Relaxed surfaces of Li4Mg2Cu6As4S13 (I-42m)

Miller indices refer to the conventional cell with roughly a = 10.5 Å, c = 10.5 Å. A slab's termination, or an adsorbate's site, needn't be the most stable one. Unless it was free, the lattice is the bulk crystal's, which may come from another functional.

A (101) slab (8 As, 12 Cu, 8 Li, 4 Mg and 26 S atoms), relaxed in r2SCAN with the first 24 atoms held:
58
Lattice="9.0712 0 0 3.0724 8.535 0 0 0 27.6445" pbc="T T F"
S 6.678 0.239 11.12
As 1.557 4.234 11.123
S 9.511 2.23 11.188
Cu 7.292 2.376 11.154
S 5.999 4.216 11.154
Cu 4.705 6.056 11.154
As 7.486 8.402 11.185
Cu 4.694 3.299 12.73
Cu 7.292 5.125 12.754
S 3.873 1.245 12.862
S 9.511 5.168 12.897
S 3.914 7.205 12.886
Mg 10.534 7.404 13.009
Li 1.471 1.034 13.064
S 3.873 4.199 14.581
S 6.678 6.21 14.595
As 7.466 2.107 14.778
Li 10.542 4.128 14.864
Li 7.455 8.521 14.864
As 4.414 6.338 14.951
S 9.661 1.892 15.148
S 9.891 8.469 15.134
Li 4.382 3.08 16.665
Mg 7.462 5.245 16.72
S 6.95 0.025 7.145
S 9.703 1.947 7.222
As 4.546 6.311 7.356
Li 1.544 4.146 7.656
S 3.922 4.195 7.658
S 6.745 6.134 7.656
Li 7.682 8.317 7.666
As 7.595 1.937 7.827
Mg 1.477 0.984 9.334
Li 10.571 7.373 9.285
S 3.909 1.257 9.434
S 3.892 7.183 9.426
S 9.498 5.231 9.462
Cu 4.592 3.374 9.6
Cu 7.286 5.191 9.587
S 6.773 2.916 16.819
S 3.428 0.873 16.887
S 9.91 5.406 16.864
Cu 1.22 0.743 16.956
Cu 10.739 7.462 16.953
S 8.71 0.226 18.489
S 3.616 4.489 18.55
Cu 4.186 6.691 18.526
S 6.432 6.43 18.634
As 7.606 8.402 18.594
As 10.423 4.06 18.701
Cu 7.385 2.168 18.78
Cu 1.501 0.502 19.517
Cu 10.964 7.11 19.571
Mg 4.677 2.898 20.087
S 3.462 0.78 20.385
Li 7.567 5.06 20.385
S 9.978 5.397 20.416
S 6.886 2.882 20.767

A (110) slab (8 As, 12 Cu, 8 Li, 4 Mg and 26 S atoms), relaxed in r2SCAN with the first 22 atoms held:
58
Lattice="9.0712 0 0 -2.9264 8.5862 0 0 0 29.1835" pbc="T T F"
Cu 7.778 0.926 12.494
Cu -1.633 7.661 12.494
S 6.965 2.993 12.603
S 4.019 5.616 12.612
S 0.586 7.558 12.603
Li 4.528 3.251 12.694
Li 1.617 5.335 12.694
S 6.986 0.007 14.358
S -2.247 6.615 14.358
As 1.488 2.079 14.537
Mg 4.536 0 14.592
Mg -1.463 4.293 14.592
As 4.56 6.372 14.647
S 3.751 2.322 14.826
S 0.988 4.3 14.826
Li 7.615 1.042 16.49
Li -1.471 7.544 16.49
S 0.946 1.323 16.571
S 6.585 3.265 16.581
S 0.966 7.286 16.581
Cu 4.366 3.368 16.69
Cu 1.779 5.219 16.69
As 5.323 6.409 6.973
S 7.72 0.051 7.071
S -1.743 6.376 7.724
Mg 3.106 8.018 8.599
S 3.939 5.736 8.946
Cu 8.257 0.968 9.065
S 6.936 2.778 9.131
Li 1.382 5.51 9.159
S 0.763 7.906 9.18
Li 4.63 3.398 9.325
Cu -1.532 7.895 9.322
As 7.478 4.25 10.724
Cu 1.196 1.796 10.761
S 0.652 3.971 10.786
Cu 4.738 6.69 10.807
S 6.101 8.503 10.934
As 4.629 0.228 11.049
S 3.404 2.095 10.967
As -1.37 4.521 18.135
S 3.029 4.21 18.25
S 6.477 6.388 18.216
Cu 1.665 2.397 18.376
Cu 4.268 6.089 18.422
S 3.724 8.264 18.397
As 1.479 8.543 18.459
Cu 4.467 3.602 19.861
Li -1.368 7.691 19.859
Li 7.381 1.217 20.025
S 6.762 3.613 20.003
Cu 2.258 5.261 20.119
S 0.937 7.071 20.052
S 0.867 1.443 20.238
Mg 0.033 3.725 20.585
S 4.256 2.083 21.459
S 1.721 4.344 22.113
As 2.251 2.116 22.211

A (211) slab (12 As, 18 Cu, 12 Li, 6 Mg and 39 S atoms), relaxed in r2SCAN with the first 33 atoms held:
87
Lattice="9.0712 0 0 0.146 14.8422 0 0 0 26.9754" pbc="T T F"
Cu 4.705 1.535 11.281
Cu 4.84 13.201 11.267
Mg 4.536 5.499 11.427
Li 4.528 9.264 11.459
S 6.986 5.621 11.627
S 6.965 9.085 11.666
Cu 7.438 14.77 12.201
S 0.586 14.735 12.346
As 7.612 11.145 12.445
As 7.486 3.55 12.48
S 0.679 3.905 12.61
S 0.736 10.773 12.657
Cu 7.778 7.345 12.788
S 4.019 13.055 13.32
S 3.914 1.664 13.355
Li 1.617 12.852 13.53
Mg 1.463 1.774 13.561
S 3.516 9.047 13.646
S 3.512 5.596 13.664
Cu 1.293 5.739 13.708
Cu 1.305 8.914 13.722
S 6.824 14.79 14.338
S 6.945 3.906 14.621
S 9.071 7.333 14.628
As 4.629 7.364 14.61
S 6.965 10.774 14.615
Li 4.528 11.044 14.565
Li 4.543 3.622 14.69
As 4.56 14.722 14.709
Cu 7.767 5.751 15.534
Cu 7.778 8.926 15.548
Li 7.455 1.814 15.726
Mg 7.608 12.891 15.695
S 4.547 13.107 7.079
S 3.783 1.734 7.362
Li 1.542 2.43 7.548
S 6.799 7.366 7.673
As 4.974 11.05 7.984
As 4.483 3.734 8.131
S 6.672 3.404 8.177
Cu 4.936 0.098 8.329
S 7.12 11.313 8.407
Cu 4.995 7.393 8.683
S 0.993 5.542 8.799
Mg 2.921 13.129 8.759
S 1.006 9.049 8.925
Li 7.623 5.508 8.955
Mg 7.661 9.014 9.153
S 0.621 13.222 9.34
Cu 7.065 1.622 9.38
S 0.24 1.826 9.45
Cu 7.467 13.145 9.567
S 4.01 11.435 10.14
As 1.313 7.223 10.18
As 1.434 0.186 10.344
Li 1.439 3.807 10.333
S 3.641 7.415 10.296
S 6.159 14.765 10.345
S 3.883 3.389 10.368
Li 1.5 10.857 10.373
S 0.854 1.658 15.921
S 0.985 13.029 15.895
Cu 1.201 7.337 16.519
S 3.458 7.287 16.609
As 1.513 3.662 16.893
As 1.491 10.99 16.868
S 3.801 11.38 16.893
S 3.768 3.283 16.981
Mg 4.695 9.201 17.331
Cu 0.634 14.768 17.341
Li 4.608 5.408 17.602
S 6.975 5.61 17.63
S 7.047 9.081 17.688
S 6.572 1.574 17.947
S 6.705 12.98 17.972
Cu 4.457 13.115 18.112
Cu 4.335 1.497 18.157
Li 7.73 3.558 18.608
S 0.771 7.32 18.672
Li 7.836 11.05 18.797
As 7.868 14.74 18.905
Cu 1.881 1.221 18.982
S 0.973 3.198 19.001
As 7.71 7.245 19.03
S 1.092 11.43 18.999
Cu 1.989 13.42 18.978
S 3.659 14.717 19.403

A (211) slab (12 As, 18 Cu, 12 Li, 6 Mg and 39 S atoms), relaxed in r2SCAN with the first 33 atoms held:
87
Lattice="9.0712 0 0 0.146 14.8422 0 0 0 26.9754" pbc="T T F"
Cu 4.705 1.535 11.281
Cu 4.84 13.201 11.267
Mg 4.536 5.499 11.427
Li 4.528 9.264 11.459
S 6.986 5.621 11.627
S 6.965 9.085 11.666
Cu 7.438 14.77 12.201
S 0.586 14.735 12.346
As 7.612 11.145 12.445
As 7.486 3.55 12.48
S 0.679 3.905 12.61
S 0.736 10.773 12.657
Cu 7.778 7.345 12.788
S 4.019 13.055 13.32
S 3.914 1.664 13.355
Li 1.617 12.852 13.53
Mg 1.463 1.774 13.561
S 3.516 9.047 13.646
S 3.512 5.596 13.664
Cu 1.293 5.739 13.708
Cu 1.305 8.914 13.722
S 6.824 14.79 14.338
S 6.945 3.906 14.621
S 9.071 7.333 14.628
As 4.629 7.364 14.61
S 6.965 10.774 14.615
Li 4.528 11.044 14.565
Li 4.543 3.622 14.69
As 4.56 14.722 14.709
Cu 7.767 5.751 15.534
Cu 7.778 8.926 15.548
Li 7.455 1.814 15.726
Mg 7.608 12.891 15.695
S 4.548 13.085 7.07
S 3.811 1.71 7.353
Li 1.557 2.324 7.52
S 6.794 7.38 7.67
As 4.978 11.035 7.991
As 4.491 3.714 8.129
S 6.678 3.394 8.195
Cu 4.956 0.064 8.318
S 7.12 11.319 8.413
Cu 4.99 7.382 8.681
S 0.986 5.562 8.82
Mg 2.929 13.12 8.758
Li 7.617 5.516 8.945
S 1.009 9.061 8.933
Mg 7.666 9.022 9.153
S 0.63 13.221 9.34
Cu 7.101 1.612 9.392
S 0.268 1.818 9.448
Cu 7.472 13.166 9.554
S 4.013 11.43 10.147
As 1.311 7.238 10.195
Li 1.443 3.805 10.325
S 3.642 7.418 10.3
S 6.151 14.771 10.349
As 1.455 0.177 10.351
S 3.88 3.387 10.367
Li 1.499 10.876 10.372
S 0.851 1.664 15.925
S 0.985 13.027 15.901
Cu 1.203 7.326 16.519
S 3.46 7.285 16.609
As 1.514 3.664 16.899
As 1.493 10.992 16.874
S 3.801 11.38 16.894
S 3.767 3.282 16.98
Mg 4.697 9.2 17.327
Cu 0.66 14.769 17.345
Li 4.61 5.407 17.598
S 6.977 5.605 17.63
S 7.049 9.08 17.688
S 6.576 1.576 17.952
S 6.709 12.976 17.974
Cu 4.338 1.489 18.143
Cu 4.463 13.12 18.105
Li 7.735 3.559 18.614
S 0.77 7.315 18.673
Li 7.839 11.045 18.8
As 7.874 14.739 18.894
Cu 1.902 1.224 18.998
S 0.976 3.192 19.008
As 7.71 7.241 19.029
S 1.093 11.438 19.005
Cu 2.012 13.417 18.991
S 3.679 14.716 19.419

A (112) slab (12 As, 18 Cu, 12 Li, 6 Mg and 39 S atoms), relaxed in r2SCAN with the first 33 atoms held:
87
Lattice="9.0712 0 0 0 14.7534 0 0 0 27.083" pbc="T T F"
Cu 4.22 1.59 11.337
Cu 4.22 13.163 11.337
Li 4.382 5.587 11.453
Li 4.382 9.167 11.453
S 1.98 5.668 11.734
S 1.98 9.086 11.734
Cu 1.622 0 12.234
S 8.482 0 12.387
As 1.439 3.633 12.49
As 1.439 11.12 12.49
S 8.246 3.922 12.733
S 8.246 10.831 12.733
Cu 1.159 7.377 12.881
S 5.033 1.699 13.404
S 5.033 13.054 13.404
Li 7.469 1.79 13.663
S 5.413 5.677 13.676
S 5.413 9.076 13.676
Li 7.469 12.963 13.663
Cu 7.632 5.786 13.779
Cu 7.632 8.967 13.779
S 2.19 0 14.376
Mg 4.39 3.688 14.704
S 1.939 3.922 14.711
As 4.296 7.377 14.74
S 8.925 7.377 14.704
S 1.939 10.831 14.711
Mg 4.39 11.065 14.704
As 4.386 0 14.804
Cu 1.147 5.786 15.63
Cu 1.147 8.967 15.63
Li 1.31 1.79 15.746
Li 1.31 12.963 15.746
S 4.95 1.782 7.285
S 4.95 12.971 7.285
Li 7.216 2.184 7.435
Li 7.216 12.57 7.435
S 2.197 7.377 7.697
As 4.224 3.688 8.241
As 4.224 11.066 8.241
Cu 4.378 0 8.434
S 2.083 3.313 8.572
S 2.083 11.44 8.572
Cu 3.994 7.377 8.691
S 8.032 5.623 8.9
S 8.032 9.131 8.9
Li 1.407 5.617 9.138
Li 1.407 9.136 9.138
S 8.374 1.689 9.434
S 8.374 13.064 9.434
Cu 1.506 1.452 9.671
Cu 1.506 13.301 9.671
As 7.635 7.377 10.249
S 3.072 0 10.272
S 5.352 7.377 10.31
S 4.993 3.455 10.418
Mg 7.44 3.831 10.403
Mg 7.44 10.923 10.403
S 4.993 11.299 10.418
As 7.249 0 10.505
S 7.959 1.739 16.012
S 7.959 13.014 16.012
Cu 7.689 7.377 16.568
S 5.451 7.377 16.685
As 7.338 3.725 16.864
As 7.338 11.029 16.864
S 5.06 3.383 17.062
S 5.06 11.37 17.062
Cu 8.327 0 17.406
Li 4.373 5.562 17.743
S 1.975 5.703 17.736
S 1.975 9.051 17.736
Li 4.373 9.191 17.743
S 2.245 1.667 18.03
S 2.245 13.086 18.03
Cu 4.501 1.557 18.199
Cu 4.501 13.196 18.199
Mg 1.006 3.64 18.467
Mg 1.006 11.113 18.467
S 8.126 7.377 18.732
As 0.972 0 19.03
Cu 7.005 1.306 19.085
S 7.777 3.372 19.077
S 7.777 11.381 19.077
Cu 7.005 13.448 19.085
As 1.154 7.377 19.16
S 5.335 0 19.544

A (110) slab (16 As, 24 Cu, 16 Li, 8 Mg and 52 S atoms), relaxed in r2SCAN with the first 42 atoms held:
116
Lattice="10.5584 0 0 0 14.7534 0 0 0 29.0734" pbc="T T F"
Li 0 1.79 12.747
Li 5.279 5.587 12.747
Li 5.279 9.167 12.747
Li 0 12.963 12.747
S 1.626 0 12.828
S 6.487 3.455 12.837
S 1.208 3.922 12.837
S 6.906 7.377 12.828
S 1.208 10.831 12.837
S 6.487 11.299 12.837
Cu 5.279 1.59 12.946
Cu 0 5.786 12.946
Cu 0 8.967 12.946
Cu 5.279 13.163 12.946
Cu 3.038 0 14.537
S 5.279 0 14.537
Cu 7.521 0 14.537
S 8.932 1.709 14.537
As 2.723 3.633 14.537
As 8.002 3.743 14.537
S 3.653 5.668 14.537
S 0 7.377 14.537
Cu 2.242 7.377 14.537
Cu 8.317 7.377 14.537
S 3.653 9.086 14.537
As 8.002 11.01 14.537
As 2.723 11.12 14.537
S 8.932 13.045 14.537
Cu 5.279 1.59 16.127
Cu 0 5.786 16.127
Cu 0 8.967 16.127
Cu 5.279 13.163 16.127
S 1.626 0 16.246
S 6.487 3.455 16.236
S 1.208 3.922 16.236
S 6.906 7.377 16.246
S 1.208 10.831 16.236
S 6.487 11.299 16.236
Li 0 1.79 16.327
Li 5.279 5.587 16.327
Li 5.279 9.167 16.327
Li 0 12.963 16.327
S 0.234 0 7.065
S 3.729 1.694 7.248
S 3.729 13.06 7.248
As 3.166 3.718 7.643
As 3.166 11.035 7.643
Cu 2.354 0 7.724
Cu 8.818 0 7.851
S 6.817 3.926 8.562
S 1.615 7.377 8.635
S 6.817 10.827 8.562
Cu 0.146 1.484 8.755
Li 5.563 1.936 8.83
Li 5.563 12.817 8.83
Cu 0.146 13.269 8.755
S 6.952 0 8.888
S 1.307 3.423 8.92
S 1.307 11.33 8.92
Cu 4.954 4.761 9.076
Li 0.133 5.551 9.062
Li 0.133 9.203 9.062
Cu 4.954 9.992 9.076
S 9.411 1.729 10.606
S 9.411 13.025 10.606
Mg 7.834 3.676 10.719
S 3.911 5.686 10.711
As 2.315 7.377 10.701
S 3.911 9.067 10.711
Mg 7.834 11.077 10.719
As 2.618 0 10.782
As 7.83 7.377 10.789
As 7.921 0 10.912
S 4.148 1.678 11.041
Mg 2.663 3.605 10.953
Mg 2.663 11.149 10.953
S 4.148 13.076 11.041
S 9.332 5.663 11.075
S 9.332 9.09 11.075
S 4.052 1.714 17.998
S 9.428 5.699 18.032
S 9.428 9.054 18.032
S 4.052 13.04 17.998
Mg 7.942 3.772 18.121
Mg 7.942 10.981 18.121
As 2.642 7.377 18.161
As 2.551 0 18.284
As 7.897 7.377 18.291
As 7.595 0 18.373
S 9.19 1.691 18.363
Mg 2.555 3.7 18.355
Mg 2.555 11.053 18.355
S 9.19 13.063 18.363
S 4.132 5.648 18.468
S 4.132 9.105 18.468
Li 5.413 1.826 20.012
Cu 10.233 2.616 19.998
Cu 10.233 12.138 19.998
Li 5.413 12.927 20.012
S 6.586 3.954 20.153
Li 0.283 5.44 20.244
S 1.673 7.377 20.186
Li 0.283 9.313 20.244
S 6.586 10.8 20.153
Cu 5.426 5.893 20.319
Cu 5.426 8.861 20.319
S 6.894 0 20.438
S 1.537 3.451 20.511
S 1.537 11.303 20.511
Cu 3.539 7.377 21.222
Cu 7.634 7.377 21.35
As 8.445 3.658 21.431
As 8.445 11.095 21.431
S 9.008 5.683 21.826
S 9.008 9.07 21.826
S 5.513 7.377 22.008
